Relaxed structures: amorphous Sc0.6Ti0.4O1.24N0.31 on 4H-SiC

The learned potential PET-MAD made the insulator by melting and quenching. DFT then relaxed each cell, the stacks only partly.

A periodic stack with two interfaces, and hydrogen caps where the channel is cut (C120H24N14O59Sc24Si120Ti16), relaxed in r2SCAN:
377
Lattice="9.2284 5.328 0 -9.2284 5.328 0 0 0 45.7682" pbc="T T T"
Si -4.587 2.648 0.003
Si 4.593 2.676 0.042
Si -6.125 5.27 0.046
Si 3.084 5.317 0.003
Si 1.558 7.971 0.027
Si 0.002 10.636 0.035
Si 6.152 5.32 0.055
C -3.062 1.768 0.63
C -0.002 1.763 0.609
C -4.586 4.417 0.638
C -1.534 4.438 0.605
C 1.551 4.417 0.614
C -6.154 7.073 0.616
C -3.079 7.103 0.593
C -0.001 7.1 0.591
C 3.091 7.097 0.623
C -1.538 9.747 0.622
C 1.538 9.751 0.642
C 4.618 4.441 0.656
Si -3.073 1.778 2.517
Si -0.002 1.776 2.508
Si -4.604 4.434 2.516
Si -1.54 4.438 2.496
Si 1.54 4.433 2.505
Si 4.615 4.441 2.53
Si -6.155 7.098 2.515
Si -3.073 7.101 2.5
Si -0.003 7.103 2.5
Si 3.08 7.103 2.515
Si -1.539 9.76 2.517
Si 1.537 9.765 2.526
C -1.538 0.888 3.142
C 1.538 0.888 3.142
C -6.152 3.552 3.142
C -3.076 3.552 3.142
C 0 3.552 3.142
C 3.076 3.552 3.142
C 6.152 3.552 3.142
C -4.614 6.216 3.142
C -1.538 6.216 3.142
C 1.538 6.216 3.142
C 4.614 6.216 3.142
C 0 8.88 3.142
Si -1.538 0.888 5.036
Si 1.538 0.888 5.036
Si -6.152 3.552 5.036
Si -3.076 3.552 5.036
Si 0 3.552 5.036
Si 3.076 3.552 5.036
Si 6.152 3.552 5.036
Si -4.614 6.216 5.036
Si -1.538 6.216 5.036
Si 1.538 6.216 5.036
Si 4.614 6.216 5.036
Si 0 8.88 5.036
C -3.076 1.776 5.666
C 0 1.776 5.666
C 3.076 1.776 5.666
C -7.69 4.44 5.666
C -4.614 4.44 5.666
C -1.538 4.44 5.666
C 1.538 4.44 5.666
C 4.614 4.44 5.666
C 7.69 4.44 5.666
C -3.076 7.104 5.666
C 0 7.104 5.666
C 3.076 7.104 5.666
Si -3.076 1.776 7.554
Si 0 1.776 7.554
Si 3.076 1.776 7.554
Si -7.69 4.44 7.554
Si -4.614 4.44 7.554
Si -1.538 4.44 7.554
Si 1.538 4.44 7.554
Si 4.614 4.44 7.554
Si 7.69 4.44 7.554
Si -3.076 7.104 7.554
Si 0 7.104 7.554
Si 3.076 7.104 7.554
C 0 0 8.178
C -4.614 2.664 8.178
C -1.538 2.664 8.178
C 1.538 2.664 8.178
C 4.614 2.664 8.178
C -6.152 5.328 8.178
C -3.076 5.328 8.178
C 0 5.328 8.178
C 3.076 5.328 8.178
C 6.152 5.328 8.178
C -1.538 7.992 8.178
C 1.538 7.992 8.178
Si 0 0 10.071
Si -4.614 2.664 10.071
Si -1.538 2.664 10.071
Si 1.538 2.664 10.071
Si 4.614 2.664 10.071
Si -6.152 5.328 10.071
Si -3.076 5.328 10.071
Si 0 5.328 10.071
Si 3.076 5.328 10.071
Si 6.152 5.328 10.071
Si -1.538 7.992 10.071
Si 1.538 7.992 10.071
C -3.076 1.776 10.702
C 0 1.776 10.702
C 3.076 1.776 10.702
C -7.69 4.44 10.702
C -4.614 4.44 10.702
C -1.538 4.44 10.702
C 1.538 4.44 10.702
C 4.614 4.44 10.702
C 7.69 4.44 10.702
C -3.076 7.104 10.702
C 0 7.104 10.702
C 3.076 7.104 10.702
H -3.076 1.776 11.772
H 0 1.776 11.772
H 3.076 1.776 11.772
H -7.69 4.44 11.772
H -4.614 4.44 11.772
H -1.538 4.44 11.772
H 1.538 4.44 11.772
H 4.614 4.44 11.772
H 7.69 4.44 11.772
H -3.076 7.104 11.772
H 0 7.104 11.772
H 3.076 7.104 11.772
H -3.076 1.776 15.632
H 0 1.776 15.632
H 3.076 1.776 15.632
H -7.69 4.44 15.632
H -4.614 4.44 15.632
H -1.538 4.44 15.632
H 1.538 4.44 15.632
H 4.614 4.44 15.632
H 7.69 4.44 15.632
H -3.076 7.104 15.632
H 0 7.104 15.632
H 3.076 7.104 15.632
C -3.076 1.776 16.702
C 0 1.776 16.702
C 3.076 1.776 16.702
C -7.69 4.44 16.702
C -4.614 4.44 16.702
C -1.538 4.44 16.702
C 1.538 4.44 16.702
C 4.614 4.44 16.702
C 7.69 4.44 16.702
C -3.076 7.104 16.702
C 0 7.104 16.702
C 3.076 7.104 16.702
Si 0 0 17.333
Si -4.614 2.664 17.333
Si -1.538 2.664 17.333
Si 1.538 2.664 17.333
Si 4.614 2.664 17.333
Si -6.152 5.328 17.333
Si -3.076 5.328 17.333
Si 0 5.328 17.333
Si 3.076 5.328 17.333
Si 6.152 5.328 17.333
Si -1.538 7.992 17.333
Si 1.538 7.992 17.333
C 0 0 19.227
C -4.614 2.664 19.227
C -1.538 2.664 19.227
C 1.538 2.664 19.227
C 4.614 2.664 19.227
C -6.152 5.328 19.227
C -3.076 5.328 19.227
C 0 5.328 19.227
C 3.076 5.328 19.227
C 6.152 5.328 19.227
C -1.538 7.992 19.227
C 1.538 7.992 19.227
Si -3.076 1.776 19.85
Si 0 1.776 19.85
Si 3.076 1.776 19.85
Si -7.69 4.44 19.85
Si -4.614 4.44 19.85
Si -1.538 4.44 19.85
Si 1.538 4.44 19.85
Si 4.614 4.44 19.85
Si 7.69 4.44 19.85
Si -3.076 7.104 19.85
Si 0 7.104 19.85
Si 3.076 7.104 19.85
C -3.076 1.776 21.738
C 0 1.776 21.738
C 3.076 1.776 21.738
C -7.69 4.44 21.738
C -4.614 4.44 21.738
C -1.538 4.44 21.738
C 1.538 4.44 21.738
C 4.614 4.44 21.738
C 7.69 4.44 21.738
C -3.076 7.104 21.738
C 0 7.104 21.738
C 3.076 7.104 21.738
Si -1.538 0.888 22.369
Si 1.538 0.888 22.369
Si -6.152 3.552 22.369
Si -3.076 3.552 22.369
Si 0 3.552 22.369
Si 3.076 3.552 22.369
Si 6.152 3.552 22.369
Si -4.614 6.216 22.369
Si -1.538 6.216 22.369
Si 1.538 6.216 22.369
Si 4.614 6.216 22.369
Si 0 8.88 22.369
C -1.538 0.888 24.262
C 1.538 0.888 24.262
C -6.152 3.552 24.262
C -3.076 3.552 24.262
C 0 3.552 24.262
C 3.076 3.552 24.262
C 6.152 3.552 24.262
C -4.614 6.216 24.262
C -1.538 6.216 24.262
C 1.538 6.216 24.262
C 4.614 6.216 24.262
C 0 8.88 24.262
Si 0 1.785 24.882
Si 3.071 1.774 24.882
Si -4.618 4.441 24.907
Si -1.537 4.448 24.897
Si 1.539 4.448 24.908
Si 4.617 4.444 24.884
Si -3.079 7.102 24.897
Si -0.001 7.1 24.91
Si 3.075 7.104 24.9
Si 6.145 7.106 24.891
Si -1.53 9.761 24.888
Si 1.535 9.763 24.883
C 1.519 9.764 26.748
C -0.01 1.817 26.775
C 3.055 1.79 26.761
C -4.633 4.449 26.804
C -1.538 4.462 26.782
C 1.546 4.468 26.828
C 4.626 4.461 26.774
C -3.098 7.111 26.78
C -0.004 7.095 26.805
C 3.07 7.111 26.794
C 6.13 7.109 26.796
C -1.51 9.763 26.771
Si 4.596 2.685 27.348
Si 0.021 0.036 27.352
Si -4.645 2.683 27.425
Si -1.573 2.69 27.363
Si 1.538 2.688 27.388
Si -6.208 5.335 27.409
Si -3.084 5.339 27.445
Si 6.198 5.313 27.362
Si 3.099 5.353 27.432
Si 1.522 7.994 27.43
Si -0.007 5.344 27.466
Si -1.551 7.967 27.451
O 0.046 0.18 28.992
O 4.445 2.713 29.002
O -1.672 2.762 29.028
O 6.346 5.274 29.014
O 1.606 8.008 29.05
O 1.516 2.748 29.075
O -0.05 5.253 29.142
O 3.258 5.313 29.095
N -6.357 5.38 29.116
N -1.574 7.916 29.14
O 4.545 7.991 29.111
N -3.09 5.312 29.161
Sc -4.695 6.257 30.023
Sc -1.197 9.65 30.033
Ti -0.39 3.569 30.12
Sc 4.98 6.06 30.191
Sc 2.759 9.044 30.224
Sc 3.191 3.608 30.282
Ti 1.374 1.087 30.414
Ti -3.248 3.76 30.43
Sc -1.623 6.449 30.504
N 0.198 2.184 31.246
O -4.764 4.526 31.244
O -3.367 2.067 31.284
N -1.638 4.266 31.279
O 1.069 9.951 31.281
N 2.972 1.749 31.399
O 4.576 4.493 31.394
O -3.494 6.907 31.702
O 7.393 5.144 31.81
O -1.097 8.132 31.887
Sc -1.635 1.848 32.33
Sc 6.086 3.562 32.504
Ti -0.077 9.515 32.724
Ti -5.105 6.562 32.786
O -0.173 0.504 33.787
O 4.609 2.665 33.845
O -2.443 2.024 34.032
O 0.951 8.888 34.016
N -5.783 5.392 34.173
O 6.58 4.23 34.381
Sc -7.827 5.242 35
Sc 7.387 5.946 35.072
Sc 5.26 3.438 35.634
Ti -4.899 4.987 35.704
O -4.016 3.428 36.099
O 1.537 1.854 36.345
O -0.249 10.396 36.467
O 5.219 5.759 36.625
O -4.407 6.617 36.607
O -1.779 1.979 36.74
N -6.428 4.841 36.807
O 3.716 3.631 37.13
Ti -3.488 2.195 37.239
N -2.471 8.427 37.154
Ti -6.315 6.755 37.397
Sc -0.08 1.592 37.695
Ti -0.953 9.36 37.782
Ti 4.032 5.179 38.02
Ti 2.531 8.747 38.18
O 3.731 7.192 38.274
Ti -3.425 7.264 38.295
N 0.586 8.486 38.661
O 1.654 1.16 38.817
O -3.088 2.907 38.981
O 0.027 3.131 38.994
O 8.216 5.437 39.029
O -2.911 5.709 39.137
O -5.129 7.217 39.092
O 2.556 4.904 39.322
O 5.304 5.246 39.351
N -6.238 4.242 39.639
O 0.029 5.755 39.585
Sc -1.514 4.208 39.674
O -2.121 8.216 39.714
Sc 1.745 2.933 39.927
Ti -0.402 7.441 39.891
Sc -8.302 5.154 40.316
Sc -4.685 5.394 40.31
Sc 4.851 7.378 40.262
Ti 6.624 4.619 40.589
Ti 1.787 5.819 40.742
O 1.07 1.65 41.368
O 0.612 7.411 41.413
O 3.325 6.616 41.539
O -4.38 3.676 41.607
O 1.596 4.31 41.6
O 6.147 6.303 41.584
O -0.919 9.957 41.561
N -1.572 4.146 41.674
O 5.599 3.747 41.784
O -5.055 6.524 41.875
O -7.483 4.524 42.086
Sc 4.575 5.259 42.854
Sc -6.841 6.441 42.869
Sc 3.19 8.642 42.902
Ti -2.871 3.817 42.96
Sc 0.103 3.757 42.968
Sc 7.668 6.149 43.026
Sc -3.446 7.22 43.026
Sc 0.097 8.755 42.992
N -1.546 2.662 43.974
N -3.092 5.366 43.971
O -1.568 8.019 44.034
O 1.505 2.544 44.097
O -4.525 2.669 44.105
O 0.076 5.27 44.131
O 1.607 8.025 44.135
O -0.071 10.561 44.132
O 4.525 2.761 44.171
O -6.113 5.103 44.18
O 3.188 5.336 44.154
O 6.171 5.368 44.151
Si -1.536 2.665 45.727
Si -3.07 5.321 45.702
Si 0.015 5.314 45.746
Si -1.547 7.979 45.717
Si 1.543 2.637 45.756

A periodic stack with two interfaces, and hydrogen caps where the channel is cut (C120H24N14O59Sc24Si120Ti16), relaxed in r2SCAN:
377
Lattice="9.2284 5.328 0 -9.2284 5.328 0 0 0 44.9357" pbc="T T T"
Si -9.22 5.323 0.028
Si -6.199 5.336 0.026
Si 0.019 5.304 0.039
Si -1.533 2.667 0.054
Si 1.583 2.686 0.146
C -3.057 1.775 0.648
C 0.017 1.781 0.646
C -4.615 4.44 0.58
C 4.637 4.449 0.589
C -1.55 4.452 0.621
C -3.073 7.121 0.558
C 0.007 7.092 0.614
C 3.105 7.109 0.6
C -1.535 9.754 0.607
C 1.527 9.751 0.641
C 1.566 4.464 0.668
C -6.12 7.107 0.674
Si 0 1.773 2.531
Si -4.615 4.438 2.497
Si -1.544 4.444 2.514
Si 4.62 4.44 2.492
Si 1.547 4.451 2.532
Si -6.14 7.104 2.539
Si -3.075 7.11 2.486
Si -0.002 7.104 2.504
Si 3.083 7.103 2.497
Si 6.153 7.1 2.523
Si -1.542 9.759 2.5
Si 1.535 9.761 2.519
C -1.538 0.888 3.142
C 1.538 0.888 3.142
C -6.152 3.552 3.142
C -3.076 3.552 3.142
C 0 3.552 3.142
C 3.076 3.552 3.142
C 6.152 3.552 3.142
C -4.614 6.216 3.142
C -1.538 6.216 3.142
C 1.538 6.216 3.142
C 4.614 6.216 3.142
C 0 8.88 3.142
Si -1.538 0.888 5.036
Si 1.538 0.888 5.036
Si -6.152 3.552 5.036
Si -3.076 3.552 5.036
Si 0 3.552 5.036
Si 3.076 3.552 5.036
Si 6.152 3.552 5.036
Si -4.614 6.216 5.036
Si -1.538 6.216 5.036
Si 1.538 6.216 5.036
Si 4.614 6.216 5.036
Si 0 8.88 5.036
C -3.076 1.776 5.666
C 0 1.776 5.666
C 3.076 1.776 5.666
C -7.69 4.44 5.666
C -4.614 4.44 5.666
C -1.538 4.44 5.666
C 1.538 4.44 5.666
C 4.614 4.44 5.666
C 7.69 4.44 5.666
C -3.076 7.104 5.666
C 0 7.104 5.666
C 3.076 7.104 5.666
Si -3.076 1.776 7.554
Si 0 1.776 7.554
Si 3.076 1.776 7.554
Si -7.69 4.44 7.554
Si -4.614 4.44 7.554
Si -1.538 4.44 7.554
Si 1.538 4.44 7.554
Si 4.614 4.44 7.554
Si 7.69 4.44 7.554
Si -3.076 7.104 7.554
Si 0 7.104 7.554
Si 3.076 7.104 7.554
C 0 0 8.178
C -4.614 2.664 8.178
C -1.538 2.664 8.178
C 1.538 2.664 8.178
C 4.614 2.664 8.178
C -6.152 5.328 8.178
C -3.076 5.328 8.178
C 0 5.328 8.178
C 3.076 5.328 8.178
C 6.152 5.328 8.178
C -1.538 7.992 8.178
C 1.538 7.992 8.178
Si 0 0 10.071
Si -4.614 2.664 10.071
Si -1.538 2.664 10.071
Si 1.538 2.664 10.071
Si 4.614 2.664 10.071
Si -6.152 5.328 10.071
Si -3.076 5.328 10.071
Si 0 5.328 10.071
Si 3.076 5.328 10.071
Si 6.152 5.328 10.071
Si -1.538 7.992 10.071
Si 1.538 7.992 10.071
C -3.076 1.776 10.702
C 0 1.776 10.702
C 3.076 1.776 10.702
C -7.69 4.44 10.702
C -4.614 4.44 10.702
C -1.538 4.44 10.702
C 1.538 4.44 10.702
C 4.614 4.44 10.702
C 7.69 4.44 10.702
C -3.076 7.104 10.702
C 0 7.104 10.702
C 3.076 7.104 10.702
H -3.076 1.776 11.772
H 0 1.776 11.772
H 3.076 1.776 11.772
H -7.69 4.44 11.772
H -4.614 4.44 11.772
H -1.538 4.44 11.772
H 1.538 4.44 11.772
H 4.614 4.44 11.772
H 7.69 4.44 11.772
H -3.076 7.104 11.772
H 0 7.104 11.772
H 3.076 7.104 11.772
H -3.076 1.776 15.632
H 0 1.776 15.632
H 3.076 1.776 15.632
H -7.69 4.44 15.632
H -4.614 4.44 15.632
H -1.538 4.44 15.632
H 1.538 4.44 15.632
H 4.614 4.44 15.632
H 7.69 4.44 15.632
H -3.076 7.104 15.632
H 0 7.104 15.632
H 3.076 7.104 15.632
C -3.076 1.776 16.702
C 0 1.776 16.702
C 3.076 1.776 16.702
C -7.69 4.44 16.702
C -4.614 4.44 16.702
C -1.538 4.44 16.702
C 1.538 4.44 16.702
C 4.614 4.44 16.702
C 7.69 4.44 16.702
C -3.076 7.104 16.702
C 0 7.104 16.702
C 3.076 7.104 16.702
Si 0 0 17.333
Si -4.614 2.664 17.333
Si -1.538 2.664 17.333
Si 1.538 2.664 17.333
Si 4.614 2.664 17.333
Si -6.152 5.328 17.333
Si -3.076 5.328 17.333
Si 0 5.328 17.333
Si 3.076 5.328 17.333
Si 6.152 5.328 17.333
Si -1.538 7.992 17.333
Si 1.538 7.992 17.333
C 0 0 19.227
C -4.614 2.664 19.227
C -1.538 2.664 19.227
C 1.538 2.664 19.227
C 4.614 2.664 19.227
C -6.152 5.328 19.227
C -3.076 5.328 19.227
C 0 5.328 19.227
C 3.076 5.328 19.227
C 6.152 5.328 19.227
C -1.538 7.992 19.227
C 1.538 7.992 19.227
Si -3.076 1.776 19.85
Si 0 1.776 19.85
Si 3.076 1.776 19.85
Si -7.69 4.44 19.85
Si -4.614 4.44 19.85
Si -1.538 4.44 19.85
Si 1.538 4.44 19.85
Si 4.614 4.44 19.85
Si 7.69 4.44 19.85
Si -3.076 7.104 19.85
Si 0 7.104 19.85
Si 3.076 7.104 19.85
C -3.076 1.776 21.738
C 0 1.776 21.738
C 3.076 1.776 21.738
C -7.69 4.44 21.738
C -4.614 4.44 21.738
C -1.538 4.44 21.738
C 1.538 4.44 21.738
C 4.614 4.44 21.738
C 7.69 4.44 21.738
C -3.076 7.104 21.738
C 0 7.104 21.738
C 3.076 7.104 21.738
Si -1.538 0.888 22.369
Si 1.538 0.888 22.369
Si -6.152 3.552 22.369
Si -3.076 3.552 22.369
Si 0 3.552 22.369
Si 3.076 3.552 22.369
Si 6.152 3.552 22.369
Si -4.614 6.216 22.369
Si -1.538 6.216 22.369
Si 1.538 6.216 22.369
Si 4.614 6.216 22.369
Si 0 8.88 22.369
C -1.538 0.888 24.262
C 1.538 0.888 24.262
C -6.152 3.552 24.262
C -3.076 3.552 24.262
C 0 3.552 24.262
C 3.076 3.552 24.262
C 6.152 3.552 24.262
C -4.614 6.216 24.262
C -1.538 6.216 24.262
C 1.538 6.216 24.262
C 4.614 6.216 24.262
C 0 8.88 24.262
Si -4.615 4.445 24.849
Si 0.004 1.769 24.884
Si -1.538 4.44 24.884
Si 1.534 4.438 24.911
Si 4.611 4.441 24.908
Si 7.684 4.439 24.922
Si -6.148 7.102 24.875
Si -3.077 7.109 24.895
Si -0.004 7.103 24.905
Si 3.069 7.097 24.892
Si 6.159 7.099 24.877
Si 1.529 9.763 24.897
C -4.627 4.448 26.697
C -6.14 7.09 26.748
C -3.063 1.773 26.759
C 0.011 1.756 26.764
C -1.551 4.435 26.765
C 1.517 4.428 26.835
C 4.596 4.441 26.822
C -3.089 7.112 26.787
C -0.02 7.095 26.797
C 3.067 7.089 26.787
C 1.512 9.753 26.794
C 7.663 4.439 26.856
Si -4.607 2.684 27.27
Si -6.157 5.31 27.32
Si 1.558 2.619 27.401
Si -1.509 2.662 27.358
Si -3.104 5.323 27.359
Si -0.044 5.32 27.43
Si 3.05 5.321 27.449
Si 9.214 5.326 27.446
Si -4.63 7.978 27.417
Si 6.117 5.355 27.464
Si -1.561 7.972 27.455
Si 1.523 7.969 27.451
O -4.533 2.812 28.891
O -1.407 2.591 28.994
O -6.114 5.256 28.969
O -3.121 5.355 28.968
N 1.64 2.363 29.11
O 4.49 2.685 29.076
O 2.99 5.291 29.131
O 9.179 5.328 29.124
O -0.124 5.362 29.093
O 5.938 5.487 29.122
O -1.535 7.918 29.124
N 1.537 7.929 29.183
Ti 0.238 1.848 30.177
Sc -3.091 2.248 30.165
Sc -5.951 3.451 30.165
Sc 4.553 4.406 30.202
Ti -6.223 6.721 30.25
Sc -0.057 8.826 30.223
Sc -1.924 5.981 30.321
Sc 1.337 6.072 30.289
N 1.481 1.103 31.35
O -1.55 1.434 31.276
O -2.587 4.006 31.349
O 4.424 7.237 31.283
O 3.52 2.916 31.409
O -5.569 5.123 31.42
O -0.305 6.909 31.356
O 0.363 3.527 31.533
O 1.949 8.32 31.714
O -3.135 6.765 31.879
O 5.763 4.345 31.967
O 2.286 5.315 32.069
N -0.356 9.697 32.341
Ti 2.073 3.526 32.436
Ti 7.308 5.372 32.452
Sc -1.298 3.12 32.625
Sc -7.327 4.795 32.581
Sc -3.964 4.92 32.719
Sc 3.191 7.138 32.874
Ti -3.843 8.02 33.057
Sc -0.511 7.827 33.166
O -5.119 3.472 33.624
N -1.874 1.337 33.829
N 3.629 3.503 33.945
O 1.188 2.535 33.986
O -2.439 4.175 34.014
O -4.678 6.437 33.972
O -2.349 8.243 34.104
O 4.196 6.235 34.483
Sc -3.609 2.406 34.623
O -7.404 5.412 34.599
N 1.085 7.72 34.554
Ti 2.94 1.829 34.694
Sc -0.17 1.082 34.908
Ti 3.949 4.704 35.431
Ti 1.212 9.183 35.638
O -0.501 9.862 35.688
O -0.06 4.852 35.754
Sc -2.046 4.811 35.981
O 5.421 4.323 36.343
Sc 1.038 6.41 36.325
Sc -2.094 8.737 36.346
O 2.812 2.279 36.353
N -3.191 2.964 36.44
O -0.412 2.155 36.532
O 2.494 5.071 36.534
O -2.018 6.727 36.639
Sc 1.146 3.426 36.724
O 1.295 8.325 37.222
Ti -1.958 2.543 37.634
N -1.779 4.427 38.207
O 0.398 6.138 38.325
N -1.469 8.579 38.442
Ti -1.428 6.515 38.468
O 7.376 6.279 38.611
O 1.042 3.284 38.708
O -8.034 5.168 38.844
Ti 0.427 8.904 39.104
Ti 6.942 4.692 39.611
Ti 1.394 4.873 39.554
Sc 0.215 1.28 39.736
Sc -1.9 4.311 40.231
O -2.066 6.345 40.246
O 2.947 4.869 40.353
O 0.9 7.784 40.416
N -0.784 10.143 40.596
O 5.668 6.164 40.72
O -1.227 2.467 40.906
O 0.143 4.842 40.87
O -3.556 3.534 40.99
O 6.008 3.646 40.962
O 1.432 1.933 41.157
O -4.918 6.272 41.227
Sc 4.483 4.857 41.844
Ti -2.885 1.995 41.93
Sc -3.181 7.153 41.855
Sc 0.339 6.907 42.16
Sc 0.182 3.276 42.276
Sc -4.754 4.467 42.289
Ti -6.323 6.936 42.28
Ti -1.445 9.79 42.409
N 6.272 5.463 43.138
N -1.458 7.97 43.071
O 4.483 2.699 43.194
O -3.184 5.43 43.225
O -4.371 2.663 43.266
O -1.505 2.681 43.342
O 0.047 5.192 43.337
O 3.191 5.326 43.264
O 9.132 5.292 43.326
N -6.324 5.419 43.257
O 1.53 7.882 43.301
O 1.709 2.731 43.455
Si -4.572 2.643 44.925
Si 4.601 2.689 44.895
Si -3.08 5.348 44.891
Si 3.101 5.338 44.88
Si 6.178 5.355 44.884
Si -1.507 7.975 44.853
Si 1.557 7.975 44.918
